Relaxed surfaces of NiRe2O6 (P42/mnm)

Miller indices refer to the conventional cell with roughly a = 4.7 Å, c = 8.6 Å. A slab's termination, or an adsorbate's site, needn't be the most stable one. Unless it was free, the lattice is the bulk crystal's, which may come from another functional.

A (110) slab with H added as an adsorbate (1 H, 12 Ni, 72 O and 24 Re atoms, net moment 0.6 μB), relaxed in r2SCAN with the first 66 atoms held:
109
Lattice="6.6351 0 0 0 16.8263 0 0 0 24.056" pbc="T T F"
O 3.318 1.526 5.976
O 3.318 6.88 5.967
O 3.318 9.939 5.976
O 3.318 15.293 5.967
O 3.318 4.21 6.211
O 3.318 12.623 6.211
O 1.393 -0.001 7.193
O 5.242 -0.001 7.193
O 1.393 8.412 7.194
O 5.242 8.412 7.194
O 1.306 2.689 7.304
Re 3.318 2.673 7.309
O 5.329 2.689 7.304
O 1.307 5.74 7.324
Re 3.318 5.742 7.31
O 5.328 5.74 7.324
Ni 3.318 8.409 7.28
O 1.306 11.102 7.304
Re 3.318 11.086 7.309
O 5.329 11.102 7.304
O 1.307 14.153 7.324
Re 3.318 14.156 7.31
O 5.328 14.153 7.324
Ni 3.318 16.822 7.279
Ni 0 4.215 7.352
Ni 0 12.628 7.352
Re 0 1.291 7.644
Re 0 9.704 7.644
Re 0 7.138 7.656
Re 0 15.551 7.656
O 3.318 4.208 8.611
O 3.318 12.621 8.611
O 3.318 1.467 8.828
O 3.318 6.95 8.826
O 3.318 9.88 8.828
O 3.318 15.363 8.826
O 0 4.212 9.255
O 0 12.625 9.255
O 0 1.496 9.447
O 0 6.933 9.45
O 0 9.909 9.447
O 0 15.346 9.45
Ni 0 0.009 10.778
O 1.858 0.004 10.778
O 4.777 0.004 10.778
Re 3.318 1.298 10.778
O 1.938 2.78 10.778
O 4.697 2.78 10.778
Re 0 3.007 10.778
Ni 3.318 4.21 10.778
Re 0 5.41 10.778
O 1.939 5.639 10.778
O 4.696 5.639 10.778
Re 3.318 7.122 10.778
Ni 0 8.422 10.778
O 1.858 8.417 10.778
O 4.777 8.417 10.778
Re 3.318 9.711 10.778
O 1.938 11.193 10.778
O 4.697 11.193 10.778
Re 0 11.42 10.778
Ni 3.318 12.623 10.778
Re 0 13.823 10.778
O 1.939 14.053 10.778
O 4.696 14.053 10.778
Re 3.318 15.535 10.778
O -0.001 1.496 12.111
O 6.626 6.915 12.116
O 6.632 9.923 12.108
O 6.634 15.346 12.106
O 6.631 4.219 12.303
O 6.634 12.627 12.299
O 3.317 1.451 12.729
O 3.324 6.95 12.7
O 3.318 9.861 12.734
O 3.315 15.356 12.729
O 3.318 4.168 12.931
O 3.315 12.611 12.944
Re 6.633 1.295 13.914
Re 6.631 7.167 13.923
Re 6.624 9.666 13.915
Re 6.631 15.541 13.9
Ni 0.001 4.238 14.203
Re 3.308 5.69 14.172
O 1.316 5.774 14.219
O 1.302 11.076 14.227
Re 3.309 11.071 14.24
O 5.318 11.079 14.233
Ni 6.629 12.604 14.198
O 1.3 14.14 14.233
Re 3.312 14.144 14.245
O 5.327 14.141 14.233
O 1.299 2.693 14.267
Re 3.317 2.655 14.26
O 5.335 2.692 14.272
O 5.314 5.775 14.256
Ni 3.314 8.393 14.292
Ni 3.314 16.808 14.267
O 1.405 8.402 14.396
O 1.385 16.819 14.362
O 5.242 16.821 14.358
O 5.23 8.397 14.47
O 3.312 4.207 15.342
O 3.307 12.612 15.341
O 3.315 1.503 15.585
O 3.311 9.953 15.594
O 3.314 15.282 15.588
O 3.238 6.969 15.723
H 4.037 6.994 16.261

A (110) slab with S added as an adsorbate (12 Ni, 72 O, 24 Re and 1 S atoms), relaxed in r2SCAN with the first 66 atoms held:
109
Lattice="6.6351 0 0 0 16.8263 0 0 0 24.056" pbc="T T F"
O 3.318 1.526 5.976
O 3.318 6.88 5.967
O 3.318 9.939 5.976
O 3.318 15.293 5.967
O 3.318 4.21 6.211
O 3.318 12.623 6.211
O 1.393 -0.001 7.193
O 5.242 -0.001 7.193
O 1.393 8.412 7.194
O 5.242 8.412 7.194
O 1.306 2.689 7.304
Re 3.318 2.673 7.309
O 5.329 2.689 7.304
O 1.307 5.74 7.324
Re 3.318 5.742 7.31
O 5.328 5.74 7.324
Ni 3.318 8.409 7.28
O 1.306 11.102 7.304
Re 3.318 11.086 7.309
O 5.329 11.102 7.304
O 1.307 14.153 7.324
Re 3.318 14.156 7.31
O 5.328 14.153 7.324
Ni 3.318 16.822 7.279
Ni 0 4.215 7.352
Ni 0 12.628 7.352
Re 0 1.291 7.644
Re 0 9.704 7.644
Re 0 7.138 7.656
Re 0 15.551 7.656
O 3.318 4.208 8.611
O 3.318 12.621 8.611
O 3.318 1.467 8.828
O 3.318 6.95 8.826
O 3.318 9.88 8.828
O 3.318 15.363 8.826
O 0 4.212 9.255
O 0 12.625 9.255
O 0 1.496 9.447
O 0 6.933 9.45
O 0 9.909 9.447
O 0 15.346 9.45
Ni 0 0.009 10.778
O 1.858 0.004 10.778
O 4.777 0.004 10.778
Re 3.318 1.298 10.778
O 1.938 2.78 10.778
O 4.697 2.78 10.778
Re 0 3.007 10.778
Ni 3.318 4.21 10.778
Re 0 5.41 10.778
O 1.939 5.639 10.778
O 4.696 5.639 10.778
Re 3.318 7.122 10.778
Ni 0 8.422 10.778
O 1.858 8.417 10.778
O 4.777 8.417 10.778
Re 3.318 9.711 10.778
O 1.938 11.193 10.778
O 4.697 11.193 10.778
Re 0 11.42 10.778
Ni 3.318 12.623 10.778
Re 0 13.823 10.778
O 1.939 14.053 10.778
O 4.696 14.053 10.778
Re 3.318 15.535 10.778
O 0 1.502 12.119
O 0 6.867 12.08
O 0 9.956 12.094
O 0 15.335 12.115
O 0 4.207 12.297
O 0 12.63 12.298
O 3.317 1.457 12.713
O 3.318 6.884 12.686
O 3.318 9.967 12.661
O 3.317 15.389 12.732
O 3.318 4.178 12.931
O 3.317 12.652 12.924
O 1.478 8.451 13.687
O 5.156 8.451 13.69
Re 0 1.282 13.92
Re 0 15.607 13.92
Re 0 7.234 13.964
Ni 3.317 8.438 14.007
Re 0 9.686 14.071
O 1.291 2.689 14.227
Re 3.317 2.695 14.206
O 5.344 2.689 14.227
Ni 0 4.26 14.198
Re 3.318 11.158 14.224
Ni 0 12.656 14.196
O 1.315 14.191 14.215
Re 3.317 14.202 14.247
O 5.32 14.191 14.215
Ni 3.317 0.037 14.258
O 1.323 5.773 14.26
Re 3.318 5.755 14.271
O 5.312 5.773 14.26
O 1.305 11.131 14.267
O 5.331 11.131 14.267
O 1.413 0.044 14.405
O 5.222 0.044 14.405
O 3.317 4.252 15.336
O 3.317 12.657 15.349
O 3.318 7.046 15.445
O 3.317 9.862 15.39
O 3.317 1.588 15.569
O 3.317 15.335 15.589
S 0.001 8.569 16.056

A (110) slab with H added as an adsorbate (1 H, 12 Ni, 72 O and 24 Re atoms, net moment 1.2 μB), relaxed in r2SCAN with the first 66 atoms held:
109
Lattice="6.6351 0 0 0 16.8263 0 0 0 24.056" pbc="T T F"
O 3.318 1.526 5.976
O 3.318 6.88 5.967
O 3.318 9.939 5.976
O 3.318 15.293 5.967
O 3.318 4.21 6.211
O 3.318 12.623 6.211
O 1.393 -0.001 7.193
O 5.242 -0.001 7.193
O 1.393 8.412 7.194
O 5.242 8.412 7.194
O 1.306 2.689 7.304
Re 3.318 2.673 7.309
O 5.329 2.689 7.304
O 1.307 5.74 7.324
Re 3.318 5.742 7.31
O 5.328 5.74 7.324
Ni 3.318 8.409 7.28
O 1.306 11.102 7.304
Re 3.318 11.086 7.309
O 5.329 11.102 7.304
O 1.307 14.153 7.324
Re 3.318 14.156 7.31
O 5.328 14.153 7.324
Ni 3.318 16.822 7.279
Ni 0 4.215 7.352
Ni 0 12.628 7.352
Re 0 1.291 7.644
Re 0 9.704 7.644
Re 0 7.138 7.656
Re 0 15.551 7.656
O 3.318 4.208 8.611
O 3.318 12.621 8.611
O 3.318 1.467 8.828
O 3.318 6.95 8.826
O 3.318 9.88 8.828
O 3.318 15.363 8.826
O 0 4.212 9.255
O 0 12.625 9.255
O 0 1.496 9.447
O 0 6.933 9.45
O 0 9.909 9.447
O 0 15.346 9.45
Ni 0 0.009 10.778
O 1.858 0.004 10.778
O 4.777 0.004 10.778
Re 3.318 1.298 10.778
O 1.938 2.78 10.778
O 4.697 2.78 10.778
Re 0 3.007 10.778
Ni 3.318 4.21 10.778
Re 0 5.41 10.778
O 1.939 5.639 10.778
O 4.696 5.639 10.778
Re 3.318 7.122 10.778
Ni 0 8.422 10.778
O 1.858 8.417 10.778
O 4.777 8.417 10.778
Re 3.318 9.711 10.778
O 1.938 11.193 10.778
O 4.697 11.193 10.778
Re 0 11.42 10.778
Ni 3.318 12.623 10.778
Re 0 13.823 10.778
O 1.939 14.053 10.778
O 4.696 14.053 10.778
Re 3.318 15.535 10.778
O 0.003 1.509 12.109
O 0 6.918 12.113
O 0 9.922 12.116
O 0.009 15.327 12.116
O 0.001 4.215 12.297
O 0.003 12.633 12.3
O 3.316 1.449 12.734
O 3.318 6.951 12.727
O 3.317 9.855 12.726
O 3.309 15.36 12.7
O 3.318 4.202 12.944
O 3.316 12.576 12.924
Re 0.008 1.254 13.915
Re 0.001 7.169 13.912
Re -0.001 9.66 13.923
Re 0.003 15.574 13.924
O 1.311 2.671 14.232
Re 3.323 2.662 14.237
O 5.332 2.669 14.224
Ni 0.003 4.21 14.196
Re 3.32 5.738 14.244
O 1.306 5.751 14.22
O 5.332 5.751 14.22
Ni 3.318 8.39 14.242
O 5.333 11.079 14.249
Ni 6.634 12.627 14.198
Re 3.326 14.095 14.168
O 5.321 14.179 14.216
O 1.3 11.079 14.252
Re 3.315 11.057 14.253
O 1.319 14.179 14.251
Ni 3.318 16.807 14.292
O 1.419 8.394 14.393
O 5.217 8.393 14.393
O 5.229 16.814 14.394
O 1.403 16.81 14.468
O 3.325 4.204 15.336
O 3.32 12.611 15.334
O 3.322 1.543 15.591
O 3.318 6.861 15.592
O 3.319 9.914 15.583
O 3.394 15.374 15.716
H 2.596 15.398 16.257

A (110) slab (12 Ni, 72 O and 24 Re atoms), relaxed in r2SCAN with the first 66 atoms held:
108
Lattice="6.6351 0 0 0 16.8263 0 0 0 24.056" pbc="T T F"
O 3.318 1.526 5.976
O 3.318 6.88 5.967
O 3.318 9.939 5.976
O 3.318 15.293 5.967
O 3.318 4.21 6.211
O 3.318 12.623 6.211
O 1.393 -0.001 7.193
O 5.242 -0.001 7.193
O 1.393 8.412 7.194
O 5.242 8.412 7.194
O 1.306 2.689 7.304
Re 3.318 2.673 7.309
O 5.329 2.689 7.304
O 1.307 5.74 7.324
Re 3.318 5.742 7.31
O 5.328 5.74 7.324
Ni 3.318 8.409 7.28
O 1.306 11.102 7.304
Re 3.318 11.086 7.309
O 5.329 11.102 7.304
O 1.307 14.153 7.324
Re 3.318 14.156 7.31
O 5.328 14.153 7.324
Ni 3.318 16.822 7.279
Ni 0 4.215 7.352
Ni 0 12.628 7.352
Re 0 1.291 7.644
Re 0 9.704 7.644
Re 0 7.138 7.656
Re 0 15.551 7.656
O 3.318 4.208 8.611
O 3.318 12.621 8.611
O 3.318 1.467 8.828
O 3.318 6.95 8.826
O 3.318 9.88 8.828
O 3.318 15.363 8.826
O 0 4.212 9.255
O 0 12.625 9.255
O 0 1.496 9.447
O 0 6.933 9.45
O 0 9.909 9.447
O 0 15.346 9.45
Ni 0 0.009 10.778
O 1.858 0.004 10.778
O 4.777 0.004 10.778
Re 3.318 1.298 10.778
O 1.938 2.78 10.778
O 4.697 2.78 10.778
Re 0 3.007 10.778
Ni 3.318 4.21 10.778
Re 0 5.41 10.778
O 1.939 5.639 10.778
O 4.696 5.639 10.778
Re 3.318 7.122 10.778
Ni 0 8.422 10.778
O 1.858 8.417 10.778
O 4.777 8.417 10.778
Re 3.318 9.711 10.778
O 1.938 11.193 10.778
O 4.697 11.193 10.778
Re 0 11.42 10.778
Ni 3.318 12.623 10.778
Re 0 13.823 10.778
O 1.939 14.053 10.778
O 4.696 14.053 10.778
Re 3.318 15.535 10.778
O 0 1.508 12.113
O 0 6.918 12.114
O 0 9.921 12.113
O 0.002 15.331 12.113
O 0 4.214 12.298
O 0.001 12.628 12.297
O 3.318 1.456 12.726
O 3.318 6.951 12.727
O 3.318 9.87 12.727
O 3.316 15.367 12.728
O 3.318 4.203 12.943
O 3.316 12.619 12.942
Re 0.003 1.241 13.92
Re 0.001 7.166 13.914
Re 0.001 9.655 13.921
Re 0.003 15.579 13.912
O 1.308 2.663 14.235
Re 3.32 2.655 14.246
O 5.331 2.663 14.232
Ni 0.002 4.203 14.197
O 1.304 5.747 14.221
Re 3.319 5.731 14.239
O 5.333 5.747 14.22
Ni 3.319 8.396 14.24
O 1.307 11.079 14.235
Re 3.319 11.073 14.247
O 5.33 11.079 14.235
Ni 0.001 12.618 14.197
Re 3.321 14.148 14.238
O 1.304 14.163 14.223
O 5.332 14.161 14.212
Ni 3.317 16.805 14.252
O 1.423 8.393 14.387
O 5.215 8.393 14.387
O 1.421 16.806 14.404
O 5.217 16.805 14.385
O 3.32 4.195 15.335
O 3.321 12.611 15.335
O 3.321 1.514 15.578
O 3.318 6.857 15.584
O 3.318 9.929 15.576
O 3.323 15.266 15.591
